Relaxed structures: In0.25Ga0.75N/Al0.6875Ga0.3125N on GaN(10−10)

Each layer is strained to the substrate's lattice, and an alloy is one quasirandom cell.

A superlattice of the two layers (Al22Ga34In8N64), relaxed in r2SCAN:
128
Lattice="10.362 0 0 0 6.364 0 0 0 22.2601" pbc="T T T"
N 0.649 1.702 0.849
N 5.838 4.866 0.829
N 5.832 1.495 0.857
Ga 3.89 1.598 0.915
N 0.627 4.662 0.897
Ga 3.903 4.765 0.923
Ga 9.078 1.604 0.977
Ga 9.065 4.758 0.979
N 3.337 -0.001 1.792
In 1.243 0.006 1.928
Ga 1.302 3.177 1.917
N 3.278 3.181 1.945
In 6.461 3.193 1.92
Ga 6.522 6.348 1.853
N 8.501 0.001 1.963
N 8.575 3.177 1.998
N 6.01 6.259 3.716
N 0.731 3.183 3.821
In 3.903 6.343 3.81
Ga 3.807 3.196 3.872
Ga 9.159 3.189 3.855
N 5.722 3.291 3.87
Ga 9.075 6.346 3.867
N 0.653 6.354 3.949
Ga 1.278 1.591 4.839
In 6.511 1.609 4.82
N 8.617 1.603 4.838
N 8.466 4.747 4.833
Ga 1.275 4.766 4.848
Ga 6.517 4.754 4.802
N 3.216 1.659 4.888
N 3.19 4.7 4.907
N 5.85 4.693 6.633
N 0.672 1.497 6.672
Ga 3.859 1.6 6.725
Ga 9.122 1.573 6.721
Ga 3.904 4.763 6.704
Ga 9.073 4.784 6.706
N 0.625 4.869 6.661
N 5.775 1.676 6.768
N 3.335 3.195 7.621
N 8.572 0 7.719
In 1.25 3.194 7.745
Ga 6.522 3.18 7.67
N 8.499 3.176 7.691
Ga 1.315 6.357 7.686
N 3.28 6.354 7.724
In 6.459 6.358 7.773
N 6.01 3.104 9.535
N 0.726 0.008 9.583
Ga 9.151 0.011 9.582
In 3.901 3.159 9.63
Ga 9.064 3.163 9.606
Ga 3.798 0.018 9.653
N 5.716 0.102 9.726
N 0.646 3.165 9.771
Ga 1.275 1.562 10.646
Ga 6.494 1.594 10.625
N 8.452 1.566 10.551
Ga 1.261 4.794 10.627
N 8.619 4.789 10.555
N 3.2 1.504 10.725
In 6.511 4.788 10.677
N 3.204 4.856 10.666
Ga 9.047 1.591 12.419
Ga 9.095 4.774 12.442
N 0.653 1.579 12.503
Al 3.855 1.578 12.48
N 5.793 1.609 12.491
N 0.7 4.786 12.503
Ga 3.826 4.79 12.505
N 5.784 4.771 12.657
N 8.331 -0.001 13.295
Al 1.278 3.177 13.349
N 8.357 3.184 13.34
Al 1.295 0.008 13.361
N 3.205 0.05 13.4
Al 6.419 0.023 13.392
N 3.194 3.137 13.366
Al 6.431 3.171 13.401
N 0.596 3.224 15.122
Al 3.866 3.185 15.145
Al 9.026 3.188 15.122
N 0.65 6.325 15.132
Ga 9.029 6.361 15.125
Al 3.87 0 15.163
N 5.803 0.015 15.185
N 5.793 3.173 15.183
Ga 1.281 1.596 16.01
N 3.262 1.597 15.988
Al 6.437 1.598 16.042
N 8.368 1.628 15.986
N 8.348 4.738 15.989
Al 1.285 4.769 16.018
N 3.228 4.771 16.016
Al 6.421 4.771 16.033
Ga 3.877 1.589 17.836
N 5.865 1.592 17.841
Ga 9.041 1.592 17.827
N 0.685 4.775 17.818
Al 3.859 4.775 17.817
N 5.796 4.775 17.829
Ga 9.049 4.773 17.818
N 0.671 1.59 17.86
Al 1.294 3.187 18.684
N 3.219 3.221 18.708
Al 6.429 3.19 18.707
N 8.342 3.188 18.707
N 3.205 6.325 18.718
Al 1.278 6.36 18.71
Al 6.442 6.358 18.697
N 8.368 6.359 18.747
N 0.658 3.147 20.447
N 0.606 0.037 20.491
Al 3.877 0 20.492
N 5.801 0.003 20.469
Al 9.039 0.003 20.523
Al 3.878 3.181 20.484
N 5.811 3.178 20.506
Ga 9.045 3.179 20.521
N 3.215 1.599 21.324
N 3.269 4.764 21.336
Al 6.446 4.791 21.339
Al 1.287 1.608 21.352
Al 6.445 1.571 21.352
N 8.364 1.555 21.404
Ga 1.292 4.758 21.354
N 8.372 4.809 21.399
